Relaxed surfaces of Na3YSi6O15 (C2/m)

Miller indices refer to the conventional cell with roughly a = 18.7 Å, b = 8.5 Å, c = 10.6 Å, beta = 124.4°. A slab's termination, or an adsorbate's site, needn't be the most stable one. Unless it was free, the lattice is the bulk crystal's, which may come from another functional.

A (10-1) slab (12 Na, 60 O, 24 Si and 4 Y atoms), relaxed in r2SCAN with the first 35 atoms held:
100
Lattice="8.3639 0 0 0 15.3006 0 0 0 25.746" pbc="T T F"
Si 4.182 5.293 11.148
Si 4.182 2.314 11.155
O 0 3.801 11.221
Na 2.1 0.158 11.524
Na 6.264 0.158 11.524
Na 2.082 7.448 11.5
Na 6.282 7.448 11.5
O 4.182 3.805 11.803
Si 0 2.313 11.876
Si 0 5.292 11.869
O 4.182 1.125 12.199
O 4.182 6.479 12.199
Na 4.182 10.716 12.34
O 1.298 2.163 12.875
O 7.066 2.163 12.875
O 1.304 5.437 12.871
O 7.06 5.437 12.871
O 0 9.722 13.101
O 0 13.079 13.065
O 2.6 8.924 13.189
O 5.764 8.924 13.189
O 2.531 14.018 13.207
O 5.833 14.018 13.207
O 2.022 11.43 13.38
O 6.342 11.43 13.38
Si 1.51 12.953 13.748
Si 6.854 12.953 13.748
Si 1.499 9.916 13.754
Si 6.865 9.916 13.754
Y 4.182 7.606 14.122
Y 4.182 15.256 14.122
Si 1.51 2.26 14.496
Si 6.854 2.26 14.496
Si 1.499 5.296 14.491
Si 6.865 5.296 14.491
O 4.182 1.861 7.997
O 4.185 5.567 7.956
O 1.577 6.259 8.039
O 6.793 6.255 8.042
O 1.596 1.14 8.151
O 6.767 1.136 8.153
O 2.302 3.723 8.223
O 6.065 3.72 8.224
O 4.184 9.729 8.189
Si 2.69 5.267 8.528
Si 5.678 5.265 8.53
O 4.188 13.163 8.478
Si 2.693 2.196 8.563
Si 5.672 2.194 8.564
Y 0.002 7.412 8.821
Y 0.002 0.048 8.941
Si 2.974 9.793 9.339
Si 5.395 9.791 9.339
O 2.37 11.336 9.442
O 6.002 11.332 9.442
O 1.746 8.819 9.491
O 6.621 8.814 9.492
Si 2.984 12.864 9.594
Si 5.392 12.862 9.592
O 1.705 13.799 9.775
O 6.674 13.794 9.775
Na 0.008 11.932 10.032
O 2.854 2.144 10.236
O 5.509 2.142 10.236
O 2.859 5.414 10.205
O 5.506 5.412 10.207
O 4.185 9.6 10.515
O 4.189 12.802 10.794
O 0.002 1.061 10.909
O 0.003 6.53 10.891
Na 4.184 3.691 14.066
O 6.326 3.782 14.845
O 2.026 3.782 14.891
O 5.839 1.244 15.137
O 2.551 1.252 15.115
O 2.524 6.33 15.104
O 5.867 6.338 15.126
O 0.004 2.183 15.206
O 0.004 5.358 15.209
O 1.23 9.854 15.357
O 1.221 12.979 15.352
O 6.936 9.807 15.455
O 6.932 13.03 15.458
O 4.281 8.904 15.853
O 4.29 13.956 15.854
O 4.891 11.425 16.208
Si 0.011 9.897 16.472
Si 0.008 12.942 16.469
Si 5.314 12.951 16.547
Si 5.306 9.902 16.555
Na 2.304 8.153 16.704
Na 2.302 14.681 16.687
Na 0.378 3.77 16.793
O 8.324 11.419 17.053
Na 6.673 0.043 17.186
Na 6.671 7.5 17.174
O 0.225 8.618 17.343
O 0.226 14.221 17.34
O 5.898 9.454 17.904
O 5.902 13.386 17.903

A (010) slab (18 Na, 90 O, 36 Si and 6 Y atoms), relaxed in r2SCAN with the first 58 atoms held:
150
Lattice="10.4418 0 0 0.1294 15.3 0 0 0 28.7263" pbc="T T F"
O 4.511 3.832 12.203
O 6.06 11.468 12.203
Na 7.821 0.18 12.281
O 0.774 3.818 12.342
Na 7.906 7.47 12.263
Na 2.665 7.83 12.263
O 9.797 11.482 12.342
Na 2.75 15.12 12.281
O 4.316 1.247 12.712
O 6.256 14.053 12.712
O 4.341 6.34 12.781
O 6.23 8.96 12.781
Si 0.388 2.307 12.864
Si 0.419 5.343 12.853
Si 10.152 9.957 12.853
Si 10.183 12.993 12.864
O 9.208 2.18 13.059
O 9.241 5.453 13.066
O 1.331 9.847 13.066
O 1.363 13.12 13.059
Y 5.221 0 14.363
O 7.155 1.153 14.363
O 1.04 2.108 14.363
Si 8.208 2.333 14.363
O 7.572 3.829 14.363
Na 3.477 4.556 14.363
Si 8.24 5.311 14.363
O 1.104 5.463 14.363
O 7.2 6.507 14.363
Y 5.286 7.65 14.363
O 3.371 8.793 14.363
O 9.467 9.837 14.363
Si 2.331 9.989 14.363
Na 7.094 10.744 14.363
O 2.999 11.471 14.363
Si 2.363 12.967 14.363
O 9.531 13.192 14.363
O 3.417 14.147 14.363
O 9.208 2.18 15.667
O 9.241 5.453 15.661
O 1.331 9.847 15.661
O 1.363 13.12 15.667
Si 0.388 2.307 15.862
Si 0.419 5.343 15.873
O 4.341 6.34 15.946
O 6.23 8.96 15.946
Si 10.152 9.957 15.873
Si 10.183 12.993 15.862
O 4.316 1.247 16.014
O 6.256 14.053 16.014
Na 7.821 0.18 16.445
O 0.774 3.818 16.385
O 9.797 11.482 16.385
Na 2.75 15.12 16.445
O 4.511 3.832 16.523
Na 7.906 7.47 16.463
Na 2.665 7.83 16.463
O 6.06 11.468 16.523
O 3.853 1.563 7.662
Na 1.75 2.303 7.665
Na 8.821 12.998 7.665
O 6.718 13.737 7.662
Na 7.627 0.388 7.945
Na 2.944 14.912 7.945
O 0.537 0.517 8.044
O 10.034 14.783 8.044
O 4.505 4.055 8.179
O 6.066 11.245 8.179
Si 4.701 2.454 8.64
Si 5.87 12.846 8.64
Si 4.969 5.52 8.731
Si 5.602 9.78 8.731
O 6.348 2.2 8.773
O 6.591 5.561 8.836
O 3.98 9.739 8.836
O 4.224 13.1 8.773
O 8.454 1.151 10.026
O 2.117 14.149 10.026
Si 7.387 2.323 10.082
O 8.088 3.8 10.061
Si 7.558 5.333 10.14
Si 3.013 9.967 10.14
O 2.483 11.5 10.061
Si 3.184 12.977 10.082
Y 0 0 10.188
O 4.146 2.263 10.176
O 4.289 5.674 10.215
O 8.733 6.416 10.178
O 1.838 8.884 10.178
O 6.282 9.626 10.215
O 6.425 13.037 10.176
Y 0.065 7.65 10.394
O 6.447 2.19 11.412
O 4.124 13.11 11.412
O 6.562 5.495 11.458
O 4.009 9.805 11.458
Si 4.822 2.308 11.667
Si 4.929 5.342 11.697
Si 5.642 9.958 11.697
Si 5.75 12.992 11.667
O 0.894 1.26 11.782
O 0.976 6.434 11.844
O 9.595 8.866 11.844
O 9.678 14.04 11.782
O 0.894 1.26 16.944
O 0.976 6.434 16.883
O 9.595 8.866 16.883
O 9.678 14.04 16.944
Si 4.929 5.342 17.029
Si 5.642 9.958 17.029
Si 4.822 2.308 17.059
Si 5.75 12.992 17.059
O 6.447 2.19 17.315
O 6.562 5.495 17.268
O 4.009 9.805 17.268
O 4.124 13.11 17.315
Y 0.065 7.65 18.333
Y 0 0 18.538
O 4.146 2.263 18.55
O 4.289 5.674 18.511
O 8.733 6.416 18.549
O 1.838 8.884 18.549
O 6.282 9.626 18.511
O 6.425 13.037 18.55
Si 7.387 2.323 18.644
Si 7.558 5.333 18.586
Si 3.013 9.967 18.586
Si 3.184 12.977 18.644
O 8.454 1.151 18.7
O 8.088 3.8 18.665
O 2.483 11.5 18.665
O 2.117 14.149 18.7
O 6.591 5.561 19.89
O 3.98 9.739 19.89
O 6.348 2.2 19.953
Si 4.969 5.52 19.995
Si 5.602 9.78 19.995
O 4.224 13.1 19.953
Si 4.701 2.454 20.086
Si 5.87 12.846 20.086
O 4.505 4.055 20.547
O 6.066 11.245 20.547
O 0.537 0.517 20.682
O 10.034 14.783 20.682
Na 7.627 0.388 20.782
Na 2.944 14.912 20.782
O 3.853 1.563 21.064
Na 1.75 2.303 21.061
Na 8.821 12.998 21.061
O 6.718 13.737 21.064

A (10-1) slab (12 Na, 60 O, 24 Si and 4 Y atoms), relaxed in r2SCAN with the first 34 atoms held:
100
Lattice="8.3639 0 0 0 15.3006 0 0 0 25.6" pbc="T T F"
Y 4.182 7.606 10.947
Y 4.182 15.256 10.947
Si 1.51 2.26 11.321
Si 6.854 2.26 11.321
Si 1.499 5.296 11.315
Si 6.865 5.296 11.315
O 2.022 3.782 11.689
O 6.342 3.782 11.689
O 2.531 1.195 11.863
O 5.833 1.195 11.863
O 2.6 6.288 11.88
O 5.764 6.288 11.88
O 0 2.134 12.005
O 0 5.49 11.969
O 1.304 9.776 12.199
O 7.06 9.776 12.199
O 1.298 13.049 12.194
O 7.066 13.049 12.194
Na 4.182 4.497 12.729
O 4.182 8.733 12.871
O 4.182 14.087 12.871
Si 0 9.92 13.201
Si 0 12.899 13.193
O 4.182 11.407 13.266
Na 2.1 15.055 13.545
Na 6.264 15.055 13.545
Na 2.082 7.764 13.569
Na 6.282 7.764 13.569
O 0 11.411 13.849
Si 4.182 9.92 13.921
Si 4.182 12.898 13.914
O 0 8.731 14.244
O 0 14.085 14.244
Na 0 3.021 14.385
O 0 1.077 7.701
O 0 6.53 7.707
Si 4.182 5.262 7.941
Si 4.182 2.336 7.952
O 0 3.802 8.074
Na 1.957 0.158 8.341
Na 6.407 0.158 8.341
Na 1.965 7.427 8.32
Na 6.399 7.427 8.32
Si 0 2.292 8.688
Si 0 5.308 8.686
O 4.182 3.806 8.764
O 4.182 1.124 9.011
O 4.182 6.484 8.997
O 1.304 2.17 9.709
O 7.06 2.17 9.709
O 1.313 5.434 9.703
O 7.051 5.434 9.703
O 0 9.621 9.921
Na 4.182 11.019 9.86
O 0 13.212 9.915
O 2.612 8.951 9.993
O 5.752 8.951 9.993
O 2.572 13.965 9.994
O 5.792 13.965 9.994
O 1.943 11.43 10.221
O 6.421 11.43 10.221
Si 1.478 9.897 10.576
Si 6.886 9.897 10.576
Si 1.487 12.976 10.565
Si 6.877 12.976 10.565
O 4.182 2.081 14.715
O 4.182 5.482 14.804
O 2.873 9.762 14.9
O 5.491 9.762 14.9
O 2.873 13.069 14.895
O 5.491 13.069 14.895
O 1.575 1.289 15.313
O 6.789 1.289 15.313
O 2.241 3.774 15.416
O 6.123 3.774 15.416
O 1.642 6.33 15.419
O 6.722 6.33 15.419
Si 2.809 2.242 15.624
Si 5.555 2.242 15.624
Si 2.796 5.304 15.71
Si 5.568 5.304 15.71
Y 0 15.114 16.142
Y 0 7.723 16.182
Si 2.695 9.868 16.547
Si 5.669 9.868 16.547
Si 2.703 12.956 16.534
Si 5.661 12.956 16.534
O 2.26 11.42 16.883
O 6.104 11.42 16.883
O 1.514 13.874 17.038
O 6.85 13.874 17.038
O 1.541 8.933 17.063
O 6.823 8.933 17.063
O 3.446 2.018 17.153
O 4.918 2.018 17.153
O 3.447 5.385 17.247
O 4.917 5.385 17.247
O 4.182 9.612 17.164
O 4.182 13.252 17.156
Na 0 11.751 17.495

A (20-1) slab (12 Na, 60 O, 24 Si and 4 Y atoms), relaxed in r2SCAN with the first 44 atoms held:
100
Lattice="8.3639 0 0 4.182 9.2984 0 0 0 31.8171" pbc="T T F"
O 6.342 5.717 12.511
O 10.386 5.717 12.511
Si 6.865 7.18 13.051
Si 9.863 7.18 13.051
O 8.364 6.973 13.701
Na 4.182 5.725 13.773
Y 0 0 14.043
O 1.582 1.615 14.011
O 6.781 1.615 14.011
O 5.764 7.684 14.076
O 10.963 7.684 14.076
Na 8.364 3.574 14.314
O 4.182 2.325 14.386
Si 2.683 2.118 15.036
Si 5.681 2.118 15.036
O 2.16 3.581 15.576
O 6.204 3.581 15.576
O 4.182 5.122 16.241
O 2.878 1.092 16.297
O 5.486 1.092 16.297
Na 6.282 7.957 16.302
Na 10.446 7.957 16.302
O 4.182 9.151 16.268
Si 2.672 4.634 16.736
Si 5.692 4.634 16.736
O 6.713 5.82 16.885
O 10.015 5.82 16.885
Si 4.182 0.65 17.208
O 8.364 8.378 17.403
Si 8.364 0.244 17.804
O 8.364 1.843 18.097
O 2.884 3.804 18.132
O 5.479 3.804 18.132
Y 8.364 6.331 18.339
O 5.479 8.857 18.546
O 11.248 8.857 18.546
O 4.182 1.52 18.581
Si 4.182 3.118 18.874
O 8.364 4.283 19.274
Si 8.364 2.713 19.47
O 6.713 6.842 19.792
O 10.015 6.842 19.792
Si 5.692 8.027 19.942
Si 11.036 8.027 19.942
Na 6.268 6.137 6.874
Na 10.46 6.137 6.874
O 4.182 6.926 6.974
O 5.5 9.275 7.447
O 11.228 9.275 7.447
O 8.364 6.106 7.606
Si 4.182 8.301 7.734
O 8.364 2.201 7.891
O 2.691 2.347 8.059
O 5.673 2.347 8.059
Si 1.419 1.437 8.219
Si 6.945 1.437 8.219
Si 8.364 6.314 9.154
O 4.182 8.059 9.401
Y 4.182 2.778 9.563
O 8.364 7.906 9.556
O 1.301 0.988 9.831
O 7.063 0.988 9.831
O 7.062 5.654 9.931
O 9.666 5.654 9.931
Si 8.364 0.106 10.31
O 4.182 0.992 10.819
Si 8.364 8.709 10.937
O 2.587 3.594 11.06
O 5.777 3.594 11.06
Si 6.846 4.733 11.246
Si 9.882 4.733 11.246
Na 2.15 1.499 11.809
Na 6.214 1.499 11.809
O 8.364 4.219 11.753
O 8.364 0.048 11.905
O 7.062 8.258 11.852
O 9.666 8.258 11.852
Na 2.113 4.648 20.168
Na 6.251 4.648 20.168
O 1.302 2.311 20.411
O 7.062 2.311 20.411
O 4.182 3.527 20.413
O 4.182 7.531 20.455
O 6.184 9.109 21.079
O 10.544 9.109 21.079
Si 1.513 1.264 21.647
Si 6.851 1.264 21.647
O 8.364 1.022 22.303
Y 4.182 3.301 22.493
O 2.556 4.922 22.548
O 5.808 4.922 22.548
O 8.364 5.613 22.61
O 2.637 1.764 22.659
O 5.727 1.764 22.659
Na 8.364 9.051 22.671
Si 6.822 6.071 22.825
Si 9.906 6.071 22.825
Na 4.182 7.99 22.937
O 6.512 7.468 23.389
O 10.216 7.468 23.389
